Relaxed surfaces of CsSrH3 (Pm-3m)

Miller indices refer to the conventional cell with roughly a = 4.9 Å. A slab's termination, or an adsorbate's site, needn't be the most stable one. Unless it was free, the lattice is the bulk crystal's, which may come from another functional.

A (100) slab (3 Cs, 9 H and 3 Sr atoms), relaxed in r2SCAN with the first 5 atoms held:
15
Lattice="4.8646 0 0 0 4.8646 0 0 0 28.5415" pbc="T T F"
Sr 0 0 13.055
H 2.432 0 13.055
H 0 2.432 13.055
H 0 0 15.487
Cs 2.432 2.432 15.487
Sr 0 0 8.282
H 2.432 0 8.3
H 0 2.432 8.3
H 0 0 10.622
Cs 2.432 2.432 10.592
Sr 0 0 17.936
H 2.432 0 17.924
H 0 2.432 17.924
Cs 2.432 2.432 20.26
H 0 0 20.386

A (100) slab (6 Cs, 18 H and 6 Sr atoms), relaxed in r2SCAN:
30
Lattice="4.8646 0 0 0 9.7292 0 0 0 30.9737" pbc="T T F"
H 0 4.422 8.228
Cs 2.432 2.825 8.313
H 2.432 0.172 10.248
H 0 2.408 10.589
Sr 0 4.96 10.57
Sr 0 9.703 10.712
H 2.432 4.737 10.802
H 0 7.35 10.985
H 0 0.093 13.038
Cs 2.432 2.515 13.037
H 0 4.796 13.063
Cs 2.432 7.158 13.1
H 0 7.277 15.431
H 0 2.413 15.542
Sr 0 4.845 15.504
H 2.432 4.835 15.499
Sr 0 9.709 15.469
H 2.432 9.699 15.474
Cs 2.432 2.294 17.874
H 0 4.957 17.935
Cs 2.432 7.379 17.937
H 0 9.66 17.911
H 0 2.485 19.989
H 2.432 9.601 20.172
Sr 0 4.838 20.262
Sr 0 0.095 20.404
H 0 7.272 20.385
H 2.432 5.037 20.726
Cs 2.432 7.69 22.661
H 0 9.287 22.746

A (310) slab (7 Cs, 21 H and 7 Sr atoms), relaxed in r2SCAN with the first 12 atoms held:
35
Lattice="4.8646 0 0 0 15.3832 0 0 0 28.6865" pbc="T T F"
H 0 6.922 12.805
H 0 14.614 12.805
Cs 2.432 4.615 13.574
Sr 0 12.307 13.574
H 2.432 12.307 13.574
H 0 2.307 14.343
H 0 9.999 14.343
Cs 2.432 0 15.112
Sr 0 7.692 15.112
H 2.432 7.692 15.112
H 0 5.384 15.882
H 0 13.076 15.882
H 0 13.117 8.832
H 2.432 10.697 9.082
Sr 0 10.751 9.06
H 0 8.437 9.851
Cs 2.432 13.616 10.461
Sr 0 6.153 10.583
H 2.432 6.095 10.653
H 0 11.333 11.362
H 0 3.881 11.455
H 2.432 1.338 11.94
Cs 2.432 9.182 11.974
Sr 0 1.581 12.107
Cs 2.432 10.657 16.485
Sr 0 3.088 16.679
H 2.432 3.074 16.671
H 0 0.709 17.105
H 0 8.51 17.425
Cs 2.432 6.161 18.081
H 2.432 13.532 18.128
Sr 0 14.036 18.207
H 0 3.983 18.954
Cs 2.432 1.781 19.841
H 0 0.007 20.125

A (210) slab (6 Cs, 18 H and 6 Sr atoms), relaxed in r2SCAN with the first 15 atoms held:
30
Lattice="4.8646 0 0 0 10.8775 0 0 0 30.5208" pbc="T T F"
H 0 3.263 12.541
Sr 0 8.702 12.541
H 2.432 8.702 12.541
Cs 2.432 1.088 13.629
H 0 6.527 13.629
Sr 0 4.351 14.717
H 2.432 4.351 14.717
H 0 9.79 14.717
H 0 2.176 15.804
Cs 2.432 7.614 15.804
Sr 0 0 16.892
H 2.432 0 16.892
H 0 5.439 16.892
Cs 2.432 3.263 17.98
H 0 8.702 17.98
H 0 0.375 8.658
Cs 2.432 9.549 9.209
Sr 0 1.985 10.365
H 2.432 2.501 10.373
H 0 7.453 10.42
Cs 2.432 5.547 11.592
H 0 0.096 11.724
H 0 1.284 18.933
Sr 0 6.471 19.011
H 2.432 6.758 19.101
H 0 4.313 19.984
Cs 2.432 10.004 20.149
Sr 0 2.156 21.133
H 2.432 2.227 21.082
H 0 10.727 21.674

A (110) slab (5 Cs, 15 H and 5 Sr atoms), relaxed in r2SCAN:
25
Lattice="4.8646 0 0 0 6.8796 0 0 0 33.5789" pbc="T T F"
H 0 5.616 8.784
H 2.432 3.199 9.858
Sr 0 3.574 9.926
Cs 2.432 6.823 9.962
H 0 1.691 11.538
H 0 4.968 11.824
Sr 0 6.87 13.333
H 2.432 6.859 13.319
Cs 2.432 3.397 13.374
H 0 1.721 15.051
H 0 5.191 15.102
Sr 0 3.436 16.789
H 2.432 3.411 16.789
Cs 2.432 6.863 16.789
H 0 1.721 18.528
H 0 5.191 18.477
Cs 2.432 3.397 20.205
Sr 0 6.87 20.245
H 2.432 6.859 20.26
H 0 4.968 21.755
H 0 1.691 22.041
Cs 2.432 6.823 23.617
H 2.432 3.199 23.721
Sr 0 3.574 23.652
H 0 5.616 24.795
